Relaxed surfaces of Cu2InCd5S8 (Pm)

Miller indices refer to the conventional cell with roughly a = 7.0 Å, b = 8.1 Å, c = 6.6 Å, beta = 90.0°. A slab's termination, or an adsorbate's site, needn't be the most stable one. Unless it was free, the lattice is the bulk crystal's, which may come from another functional.

A (110) slab (10 Cd, 4 Cu, 2 In and 16 S atoms), relaxed in RPBE with the first 14 atoms held:
32
Lattice="6.7567 0 0 -0.0064 10.8993 0 0 0 24.3073" pbc="T T F"
S 5.961 8.725 10.027
Cd 0.034 6.319 10.372
S 2.605 6.224 10.495
S 5.977 1.495 11.25
Cd 3.346 1.609 11.257
Cu 0.008 10.165 11.68
S 2.341 10.199 11.719
Cu 3.329 5.506 12.588
S 5.716 5.54 12.627
S 2.605 3.334 13.011
Cd 0.034 3.2 13.089
S 5.97 9.433 13.829
Cd 3.34 9.424 13.943
S 2.513 6.966 14.264
S 5.711 0.944 7.166
S 2.612 9.349 7.489
Cu 3.583 0.434 7.753
Cd 0.234 9.849 7.98
S 6.039 4.756 8.425
S 2.528 2.237 8.805
In 6.695 2.396 8.946
Cd 3.617 4.527 8.983
Cd 3.357 8.674 9.835
In 6.72 7.055 14.402
Cd 0.328 0.245 15.39
Cd 3.304 2.32 15.417
S 5.961 2.507 15.451
S 2.684 10.8 15.987
Cd 3.513 5.743 16.304
Cu 0.204 4.303 16.516
S 5.944 6.31 16.664
S 2.278 3.83 17.225

A (110) slab (10 Cd, 4 Cu, 2 In and 16 S atoms), relaxed in RPBE with the first 16 atoms held:
32
Lattice="6.7567 0 0 -0.0064 10.8993 0 0 0 24.3073" pbc="T T F"
S 5.711 0.944 5.916
S 2.612 9.349 6.239
Cu 3.583 0.434 6.503
Cd 0.234 9.849 6.73
S 6.039 4.756 7.175
S 2.528 2.237 7.555
In 6.695 2.396 7.696
Cd 3.617 4.527 7.733
Cd 3.357 8.674 8.585
S 5.961 8.725 8.777
Cd 0.034 6.319 9.122
S 2.605 6.224 9.245
S 5.977 1.495 10
Cd 3.346 1.609 10.007
Cu 0.008 10.165 10.43
S 2.341 10.199 10.469
Cu 3.3 5.471 11.346
S 5.704 5.54 11.364
Cd 0.036 3.217 11.818
S 2.624 3.285 11.826
S 5.959 9.426 12.556
Cd 3.319 9.47 12.736
S 2.486 6.97 12.991
In 6.698 7.05 13.146
Cd 0.309 0.239 14.129
Cd 3.311 2.3 14.24
S 5.96 2.509 14.194
S 2.652 10.786 14.794
Cd 3.474 5.741 15.023
Cu 0.196 4.304 15.271
S 5.91 6.3 15.4
S 2.261 3.839 16.002

A (110) slab with CO2H added as an adsorbate (1 C, 10 Cd, 4 Cu, 1 H, 2 In, 2 O and 16 S atoms), relaxed in RPBE with the first 16 atoms held:
36
Lattice="6.7567 0 0 -0.0064 10.8993 0 0 0 24.3073" pbc="T T F"
S 5.711 0.944 5.916
S 2.612 9.349 6.239
Cu 3.583 0.434 6.503
Cd 0.234 9.849 6.73
S 6.039 4.756 7.175
S 2.528 2.237 7.555
In 6.695 2.396 7.696
Cd 3.617 4.527 7.733
Cd 3.357 8.674 8.585
S 5.961 8.725 8.777
Cd 0.034 6.319 9.122
S 2.605 6.224 9.245
S 5.977 1.495 10
Cd 3.346 1.609 10.007
Cu 0.008 10.165 10.43
S 2.341 10.199 10.469
Cu 3.347 5.496 11.335
S 5.726 5.552 11.408
Cd 0.01 3.21 11.801
S 2.599 3.306 11.816
S 5.958 9.41 12.566
Cd 3.32 9.461 12.712
S 2.517 6.971 13.007
In 6.736 7.057 13.172
Cd 3.364 2.126 13.969
Cd 0.303 0.181 14.143
S 5.917 2.436 14.177
S 2.652 10.764 14.824
Cd 3.677 5.985 15.027
Cu 6.621 4.284 15.222
S 6.054 6.424 15.523
S 2.226 4.007 15.76
C 2.737 3.693 17.471
O 1.981 2.689 18
O 3.607 4.293 18.068
H 2.297 2.572 18.919

A (110) slab with CO2H added as an adsorbate (1 C, 10 Cd, 4 Cu, 1 H, 2 In, 2 O and 16 S atoms), relaxed in RPBE with the first 16 atoms held:
36
Lattice="6.7567 0 0 -0.0064 10.8993 0 0 0 24.3073" pbc="T T F"
S 2.278 3.83 5.832
S 5.944 6.31 6.393
Cu 0.204 4.303 6.542
Cd 3.513 5.743 6.753
S 2.684 10.8 7.07
Cd 3.304 2.32 7.64
S 5.961 2.507 7.606
Cd 0.328 0.245 7.668
In 6.72 7.055 8.655
S 2.513 6.966 8.793
Cd 3.34 9.424 9.114
S 5.97 9.433 9.229
Cd 0.034 3.2 9.968
S 2.605 3.334 10.046
S 5.716 5.54 10.43
Cu 3.329 5.506 10.469
S 2.343 10.205 11.361
Cu 6.743 10.183 11.358
Cd 3.368 1.609 11.755
S 5.997 1.511 11.869
S 2.583 6.246 12.586
Cd 0.011 6.214 12.701
Cd 3.469 8.607 12.954
S 6.007 8.672 13.038
Cd 3.623 4.542 14.055
S 2.532 2.272 14.226
In 6.71 2.39 14.164
S 6.025 4.745 14.705
Cd 6.711 9.79 15.13
Cu 3.761 0.754 15.383
S 2.585 9.67 15.405
S 5.861 1.001 16.094
C 2.889 8.455 16.708
O 4.231 8.311 16.939
O 2.023 7.842 17.297
H 4.317 7.644 17.652

A (110) slab with CO2H added as an adsorbate (1 C, 10 Cd, 4 Cu, 1 H, 2 In, 2 O and 16 S atoms), relaxed in RPBE with the first 16 atoms held:
36
Lattice="6.7567 0 0 -0.0064 10.8993 0 0 0 24.3073" pbc="T T F"
S 2.278 3.83 5.832
S 5.944 6.31 6.393
Cu 0.204 4.303 6.542
Cd 3.513 5.743 6.753
S 2.684 10.8 7.07
Cd 3.304 2.32 7.64
S 5.961 2.507 7.606
Cd 0.328 0.245 7.668
In 6.72 7.055 8.655
S 2.513 6.966 8.793
Cd 3.34 9.424 9.114
S 5.97 9.433 9.229
Cd 0.034 3.2 9.968
S 2.605 3.334 10.046
S 5.716 5.54 10.43
Cu 3.329 5.506 10.469
S 2.336 10.188 11.358
Cu 6.738 10.168 11.363
Cd 3.374 1.585 11.718
S 6.001 1.499 11.861
S 2.581 6.238 12.594
Cd 0.002 6.244 12.7
Cd 3.447 8.61 12.997
S 5.991 8.691 13.071
Cd 3.651 4.527 14.031
S 2.548 2.243 14.204
In 6.712 2.362 14.154
S 6.048 4.726 14.687
Cd 6.656 9.743 15.235
S 2.565 9.756 15.34
Cu 3.729 0.734 15.411
S 5.849 1.036 16.108
O 2.847 8.446 16.601
O 0.588 8.191 17.019
C 1.777 7.944 17.21
H 2.103 7.214 17.976

A (110) slab with CO2H added as an adsorbate (1 C, 10 Cd, 4 Cu, 1 H, 2 In, 2 O and 16 S atoms), relaxed in RPBE with the first 16 atoms held:
36
Lattice="6.7567 0 0 -0.0064 10.8993 0 0 0 24.3073" pbc="T T F"
S 5.711 0.944 5.916
S 2.612 9.349 6.239
Cu 3.583 0.434 6.503
Cd 0.234 9.849 6.73
S 6.039 4.756 7.175
S 2.528 2.237 7.555
In 6.695 2.396 7.696
Cd 3.617 4.527 7.733
Cd 3.357 8.674 8.585
S 5.961 8.725 8.777
Cd 0.034 6.319 9.122
S 2.605 6.224 9.245
S 5.977 1.495 10
Cd 3.346 1.609 10.007
Cu 0.008 10.165 10.43
S 2.341 10.199 10.469
Cu 3.336 5.5 11.335
S 5.711 5.532 11.4
Cd 0.047 3.197 11.772
S 2.641 3.294 11.843
Cd 3.425 9.199 12.475
S 5.987 9.403 12.596
S 2.445 6.901 13.098
In 6.646 6.999 13.212
Cd 3.462 2.497 14.076
S 6.094 2.512 14.189
Cd 0.063 0.149 14.345
O 2.618 10.596 14.371
Cd 3.368 5.998 15.321
Cu 6.707 4.317 15.436
S 5.826 6.408 15.513
C 2.378 10.125 15.548
H 3.228 9.735 16.143
O 1.232 10.085 16.067
S 2.98 2.703 16.511
S 1.856 4.475 16.642
